Relaxed structures from a DFT study of the reaction SiH4(g) + H* → SiH3* + H2(g) (exchange with a surface group; the molecule's H atom bonds to the surface group's H atom, and the rest of the molecule stays on the surface) at a surface P atom on H-covered In0.5Ga0.5P(001)-2×2

They can include metastable forms and reference structures, such as a clean host or a free molecule. Learned potentials proposed many of the starting structures, and made any amorphous part.

A slab (Ga12H16In12P32), relaxed in r2SCAN+rVV10 with the first 28 atoms held:
72
Lattice="11.3226 0 0 0 11.3226 0 0 0 30" pbc="T T F"
H 0.646 0.646 6
H 6.308 0.646 6
H 2.184 2.184 6
H 7.846 2.184 6
H 5.015 5.015 6
H 10.676 5.015 6
H 0.646 6.308 6
H 6.308 6.308 6
H 2.184 7.846 6
H 7.846 7.846 6
H 5.015 10.676 6
H 10.676 10.676 6
P 1.415 1.415 6.929
P 7.077 1.415 6.929
P 4.246 4.246 6.929
P 9.907 4.246 6.929
P 1.415 7.077 6.929
P 7.077 7.077 6.929
P 4.246 9.907 6.929
P 9.907 9.907 6.929
Ga 2.831 0 8.344
In 8.492 0 8.344
Ga 0 2.831 8.344
Ga 5.661 2.831 8.344
In 2.831 5.661 8.344
Ga 8.492 5.661 8.344
In 0 8.492 8.344
In 5.661 8.492 8.344
P 7.236 4.104 9.65
P 4.236 1.457 9.665
P 1.403 4.134 9.734
P 9.934 1.562 9.807
P 9.797 7.073 9.77
P 4.155 7.179 9.825
P 7.116 9.903 9.848
P 1.478 10.016 9.767
Ga 0.034 0.098 10.995
Ga 2.855 2.813 11.007
In 5.746 5.634 10.992
Ga 8.57 8.59 11.083
In 5.694 0.086 11.332
Ga 8.55 2.888 11.286
In 0.004 5.63 11.266
In 2.846 8.63 11.438
P 1.501 1.393 12.286
P 4.22 4.173 12.338
P 7.147 7.231 12.338
P 9.963 10.027 12.296
P 7.182 1.575 12.829
P 9.839 4.242 12.791
P 1.474 7.01 12.894
P 4.382 9.925 12.989
Ga 5.465 2.982 13.935
Ga 3.14 5.578 13.899
Ga 5.816 8.281 13.941
Ga 8.753 11.3 13.885
In 0.095 2.637 13.991
In 2.859 0.295 14.141
In 8.462 5.968 14.078
In 11.123 8.596 14.076
P 7.711 9.367 15.019
P 2.249 3.682 15.138
P 6.305 4.954 15.081
P 4.796 6.582 15.271
P 0.691 10.71 15.286
P 10.342 0.852 15.453
P 3.864 2.174 15.51
P 9.242 7.844 15.628
H 7.316 9.837 16.295
H 6.511 4.581 16.43
H 1.958 4.098 16.46
H 0.929 10.38 16.641

A slab (Ga12H20In12P32Si), relaxed in r2SCAN+rVV10 with the first 28 atoms held:
77
Lattice="11.3226 0 0 0 11.3226 0 0 0 30" pbc="T T F"
H 0.646 0.646 6
H 6.308 0.646 6
H 2.184 2.184 6
H 7.846 2.184 6
H 5.015 5.015 6
H 10.676 5.015 6
H 0.646 6.308 6
H 6.308 6.308 6
H 2.184 7.846 6
H 7.846 7.846 6
H 5.015 10.676 6
H 10.676 10.676 6
P 1.415 1.415 6.929
P 7.077 1.415 6.929
P 4.246 4.246 6.929
P 9.907 4.246 6.929
P 1.415 7.077 6.929
P 7.077 7.077 6.929
P 4.246 9.907 6.929
P 9.907 9.907 6.929
Ga 2.831 0 8.344
In 8.492 0 8.344
Ga 0 2.831 8.344
Ga 5.661 2.831 8.344
In 2.831 5.661 8.344
Ga 8.492 5.661 8.344
In 0 8.492 8.344
In 5.661 8.492 8.344
P 4.236 1.457 9.665
P 1.404 4.133 9.733
P 7.235 4.104 9.65
P 9.935 1.562 9.808
P 9.795 7.074 9.769
P 4.156 7.179 9.825
P 7.117 9.903 9.848
P 1.478 10.017 9.767
Ga 0.033 0.098 10.998
Ga 2.855 2.812 11.007
In 5.745 5.634 10.993
Ga 8.571 8.591 11.085
In 5.693 0.085 11.332
Ga 8.549 2.888 11.285
In 0.004 5.631 11.261
In 2.846 8.631 11.436
P 1.503 1.392 12.288
P 4.218 4.173 12.338
P 7.147 7.232 12.339
P 9.967 10.023 12.3
P 7.181 1.574 12.826
P 9.839 4.245 12.788
P 1.473 7.012 12.886
P 4.38 9.926 12.991
Ga 5.463 2.98 13.932
Ga 3.134 5.579 13.896
Ga 5.818 8.285 13.941
Ga 8.752 11.301 13.881
In 0.096 2.642 13.988
In 2.857 0.294 14.148
In 8.466 5.971 14.078
In 11.13 8.593 14.088
P 7.712 9.368 15.02
P 2.248 3.685 15.142
P 6.31 4.948 15.076
P 4.802 6.575 15.261
P 0.684 10.721 15.292
P 10.334 0.861 15.448
P 3.864 2.177 15.512
P 9.241 7.845 15.633
H 1.542 7.167 16.228
H 7.316 9.841 16.295
H 6.511 4.579 16.427
H 1.958 4.099 16.464
H 0.916 10.411 16.652
H 3.083 8.781 17.156
Si 2.122 7.703 17.49
H 2.792 6.61 18.229
H 1.017 8.266 18.304

A slab (Ga12H20In12P32Si), relaxed in r2SCAN+rVV10 with the first 28 atoms held:
77
Lattice="11.3226 0 0 0 11.3226 0 0 0 30" pbc="T T F"
H 0.646 0.646 6
H 6.308 0.646 6
H 2.184 2.184 6
H 7.846 2.184 6
H 5.015 5.015 6
H 10.676 5.015 6
H 0.646 6.308 6
H 6.308 6.308 6
H 2.184 7.846 6
H 7.846 7.846 6
H 5.015 10.676 6
H 10.676 10.676 6
P 1.415 1.415 6.929
P 7.077 1.415 6.929
P 4.246 4.246 6.929
P 9.907 4.246 6.929
P 1.415 7.077 6.929
P 7.077 7.077 6.929
P 4.246 9.907 6.929
P 9.907 9.907 6.929
Ga 2.831 0 8.344
In 8.492 0 8.344
Ga 0 2.831 8.344
Ga 5.661 2.831 8.344
In 2.831 5.661 8.344
Ga 8.492 5.661 8.344
In 0 8.492 8.344
In 5.661 8.492 8.344
P 4.236 1.458 9.664
P 1.405 4.131 9.733
P 7.234 4.104 9.651
P 9.932 1.563 9.807
P 9.799 7.071 9.769
P 4.151 7.181 9.824
P 7.117 9.904 9.848
P 1.48 10.014 9.768
Ga 0.034 0.097 10.993
Ga 2.855 2.812 11.009
In 5.743 5.634 10.991
Ga 8.572 8.589 11.081
In 5.695 0.087 11.33
Ga 8.549 2.889 11.287
In 0.004 5.627 11.264
In 2.845 8.629 11.44
P 1.502 1.391 12.284
P 4.219 4.171 12.341
P 7.149 7.231 12.332
P 9.964 10.026 12.295
P 7.18 1.575 12.829
P 9.84 4.241 12.791
P 1.47 7.008 12.895
P 4.383 9.929 12.987
Ga 5.465 2.98 13.937
Ga 3.135 5.577 13.899
Ga 5.819 8.287 13.932
Ga 8.752 11.301 13.882
In 0.096 2.637 13.989
In 2.857 0.295 14.142
In 8.462 5.968 14.077
In 11.122 8.595 14.077
P 7.71 9.369 15.017
P 2.246 3.68 15.137
P 6.304 4.955 15.078
P 4.799 6.585 15.251
P 0.691 10.71 15.287
P 10.341 0.85 15.449
P 3.861 2.174 15.511
P 9.238 7.846 15.626
H 7.315 9.834 16.295
H 6.499 4.593 16.432
H 1.948 4.086 16.459
H 0.925 10.385 16.643
H 4.25 4.61 17.889
H 2.592 6.376 18.001
Si 3.779 5.784 18.664
H 4.858 6.791 18.772
H 3.39 5.331 20.023

A slab (Ga12H18In12P32Si), relaxed in r2SCAN+rVV10 with the first 28 atoms held:
75
Lattice="11.3226 0 0 0 11.3226 0 0 0 30" pbc="T T F"
H 0.646 0.646 6
H 6.308 0.646 6
H 2.184 2.184 6
H 7.846 2.184 6
H 5.015 5.015 6
H 10.676 5.015 6
H 0.646 6.308 6
H 6.308 6.308 6
H 2.184 7.846 6
H 7.846 7.846 6
H 5.015 10.676 6
H 10.676 10.676 6
P 1.415 1.415 6.929
P 7.077 1.415 6.929
P 4.246 4.246 6.929
P 9.907 4.246 6.929
P 1.415 7.077 6.929
P 7.077 7.077 6.929
P 4.246 9.907 6.929
P 9.907 9.907 6.929
Ga 2.831 0 8.344
In 8.492 0 8.344
Ga 0 2.831 8.344
Ga 5.661 2.831 8.344
In 2.831 5.661 8.344
Ga 8.492 5.661 8.344
In 0 8.492 8.344
In 5.661 8.492 8.344
P 4.235 1.459 9.667
P 1.402 4.136 9.741
P 7.233 4.104 9.65
P 9.933 1.563 9.797
P 9.796 7.075 9.771
P 4.157 7.175 9.817
P 1.48 10.016 9.764
P 7.116 9.903 9.853
Ga 0.022 0.092 10.978
Ga 2.868 2.824 11.009
In 5.752 5.646 10.998
Ga 8.562 8.579 11.096
In 5.702 0.102 11.332
Ga 8.567 2.895 11.278
In 11.318 5.631 11.277
In 2.85 8.622 11.422
P 1.476 1.409 12.269
P 9.965 10.024 12.296
P 4.229 4.18 12.353
P 7.153 7.219 12.354
P 7.206 1.581 12.818
P 9.806 4.269 12.797
P 1.485 7.015 12.889
P 4.405 9.904 12.972
Ga 5.711 3.22 13.912
Ga 3.201 5.642 13.901
Ga 8.743 11.283 13.886
In 0.02 2.621 13.957
Ga 5.809 8.237 13.965
In 2.742 0.142 14.051
In 11.074 8.533 14.064
In 8.293 5.867 14.169
P 7.702 9.356 15.017
P 2.173 3.749 15.085
P 3.795 2.211 15.163
P 4.835 6.548 15.325
P 0.638 10.664 15.298
P 10.328 0.841 15.463
P 6.347 4.866 15.465
P 9.21 7.813 15.616
H 7.321 9.842 16.292
H 2.013 4.017 16.469
H 0.94 10.385 16.65
Si 4.046 1.889 17.367
H 5.066 0.822 17.52
H 2.75 1.438 17.931
H 4.483 3.145 18.016
